Relaxed structures: I4/mmm In(001) on I4/mcm Zr2Si(001)

4 cells of In(001) on 1 of Zr2Si(001), with [010] along [100]; the film is strained by +0.1% and +0.1% in the plane and +0.1% along its normal. The learned potential PET-MAD placed the film on the substrate, for up to three pairs of terminations. DFT then relaxed up to 6 Å on each side of the interface, with the rest of the substrate held and the rest of the film rigid, and the same atoms of each slab alone.

The interface (In20Si10Zr20), relaxed in r2SCAN+rVV10:
50
Lattice="6.6193 0 0 0 6.6193 0 0 0 38.4" pbc="T T F"
Si 0 0.002 7.556
Si 3.307 3.312 7.555
Zr 4.406 1.096 8.654
Zr 1.095 2.215 8.653
Zr 5.521 4.407 8.654
Zr 2.215 5.524 8.658
Si 6.618 0.002 10.002
Si 3.31 3.31 10.003
Zr 2.269 1.04 11.284
Zr 5.581 2.27 11.284
Zr 1.04 4.349 11.282
Zr 4.348 5.581 11.284
Si 0 0 12.624
Si 3.31 3.31 12.624
Zr 4.351 1.041 13.945
Zr 1.041 2.268 13.945
Zr 5.578 4.351 13.945
Zr 2.268 5.578 13.945
Si 3.308 3.306 15.267
Si 0.002 6.616 15.267
Zr 2.265 1.04 16.614
Zr 5.58 2.264 16.615
Zr 1.045 4.349 16.614
Zr 4.35 5.573 16.615
Si 3.302 3.305 17.885
Si 0.009 6.615 17.885
Zr 4.381 1.069 19.149
Zr 5.55 4.378 19.15
Zr 1.078 2.222 19.192
Zr 2.233 5.532 19.192
In 6.449 0.129 21.312
In 3.49 3.434 21.313
In 2.922 0.424 21.697
In 0.402 3.742 21.695
In 5.09 1.655 23.644
In 4.855 4.963 23.643
In 1.766 2.376 24.021
In 1.559 5.686 24.025
In 0.008 0.879 26.316
In 3.317 0.879 26.316
In 0.008 4.188 26.316
In 3.317 4.188 26.316
In 1.663 2.528 28.675
In 4.973 2.528 28.675
In 1.663 5.838 28.675
In 4.973 5.838 28.675
In 0.009 0.877 31.035
In 3.319 0.877 31.035
In 0.009 4.187 31.035
In 3.319 4.187 31.035

The strained slab of I4/mmm In(001) alone (In20), relaxed in r2SCAN+rVV10:
20
Lattice="6.6193 0 0 0 6.6193 0 0 0 23.04" pbc="T T F"
In 3.258 0.356 6.674
In 6.567 0.356 6.674
In 3.265 3.666 6.674
In 6.575 3.664 6.674
In 1.609 2.01 9.083
In 4.918 2.009 9.083
In 1.611 5.32 9.083
In 4.92 5.318 9.083
In 0.022 0.329 11.51
In 3.331 0.329 11.51
In 0.022 3.638 11.51
In 3.331 3.638 11.51
In 1.678 1.978 13.869
In 4.987 1.978 13.869
In 1.678 5.288 13.869
In 4.987 5.288 13.869
In 0.023 0.327 16.228
In 3.333 0.327 16.228
In 0.023 3.637 16.228
In 3.333 3.637 16.228

The interface (In20Si10Zr20), relaxed in r2SCAN+rVV10:
50
Lattice="6.6193 0 0 0 6.6193 0 0 0 38.4" pbc="T T F"
Si 0 0.004 7.462
Zr 4.394 1.067 8.63
Zr 1.058 2.231 8.633
Zr 5.552 4.393 8.628
Zr 2.228 5.558 8.632
Si 6.618 0.002 9.914
Si 3.31 3.311 9.869
Zr 2.264 1.048 11.184
Zr 5.574 2.265 11.185
Zr 1.048 4.356 11.181
Zr 4.354 5.575 11.184
Si 0 -0.001 12.549
Si 3.311 3.31 12.505
Zr 4.351 1.041 13.845
Zr 1.041 2.268 13.845
Zr 5.578 4.351 13.845
Zr 2.268 5.578 13.845
Si 0 0 15.157
Si 3.309 3.31 15.175
Zr 2.261 1.038 16.499
Zr 5.582 2.262 16.499
Zr 1.037 4.359 16.499
Zr 4.358 5.582 16.499
Si -0.001 0.001 17.81
Si 3.309 3.311 17.805
Zr 4.367 1.054 19.092
Zr 1.051 2.254 19.091
Zr 5.566 4.368 19.092
Zr 2.252 5.568 19.092
Si 6.619 0.002 20.332
In 2.413 1.211 21.537
In 5.405 2.42 21.539
In 1.21 4.202 21.536
In 4.204 5.414 21.538
In 6.613 0.013 23.582
In 3.304 3.321 23.818
In 3.304 0.013 24.158
In 6.613 3.326 24.158
In 1.651 1.67 26.294
In 4.961 1.67 26.294
In 1.651 4.98 26.294
In 4.961 4.98 26.294
In 3.307 0.01 28.653
In 6.617 0.01 28.653
In 3.307 3.32 28.653
In 6.617 3.32 28.653
In 1.653 1.669 31.013
In 4.962 1.669 31.013
In 1.653 4.979 31.013
In 4.962 4.979 31.013

The interface (In20Si10Zr20), relaxed in r2SCAN+rVV10:
50
Lattice="6.6193 0 0 0 6.6193 0 0 0 35.84" pbc="T T F"
Zr 2.263 1.046 6.706
Zr 5.577 2.27 6.706
Zr 1.043 4.351 6.704
Zr 4.349 5.579 6.707
Si 0.001 0 7.928
Si 3.309 3.311 7.926
Zr 4.365 1.058 9.209
Zr 1.056 2.255 9.209
Zr 5.564 4.367 9.211
Zr 2.255 5.563 9.21
Si 0.001 0 10.552
Si 3.311 3.309 10.552
Zr 2.268 1.041 11.883
Zr 5.578 2.268 11.883
Zr 1.041 4.351 11.883
Zr 4.351 5.578 11.883
Si 0 0 13.204
Si 3.31 3.31 13.204
Zr 4.352 1.041 14.523
Zr 1.043 2.269 14.524
Zr 5.58 4.351 14.523
Zr 2.27 5.579 14.523
Si 0.002 0.001 15.802
Si 3.312 3.31 15.802
Zr 2.248 1.066 17.165
Zr 5.558 2.247 17.165
Zr 1.071 4.378 17.167
Zr 4.38 5.554 17.167
Si 0.005 0.001 18.275
Si 3.314 3.311 18.275
In 4.354 1.042 19.678
In 1.041 2.275 19.683
In 5.59 4.349 19.691
In 2.284 5.588 19.696
In 0.088 0.014 21.907
In 3.367 3.357 21.905
In 3.406 0.047 22.346
In 0.071 3.332 22.345
In 1.738 1.687 24.479
In 5.048 1.687 24.479
In 1.738 4.997 24.479
In 5.048 4.997 24.479
In 0.084 0.027 26.837
In 3.394 0.027 26.837
In 0.084 3.337 26.837
In 3.394 3.337 26.837
In 1.739 1.686 29.197
In 5.049 1.686 29.197
In 1.739 4.995 29.197
In 5.049 4.995 29.197
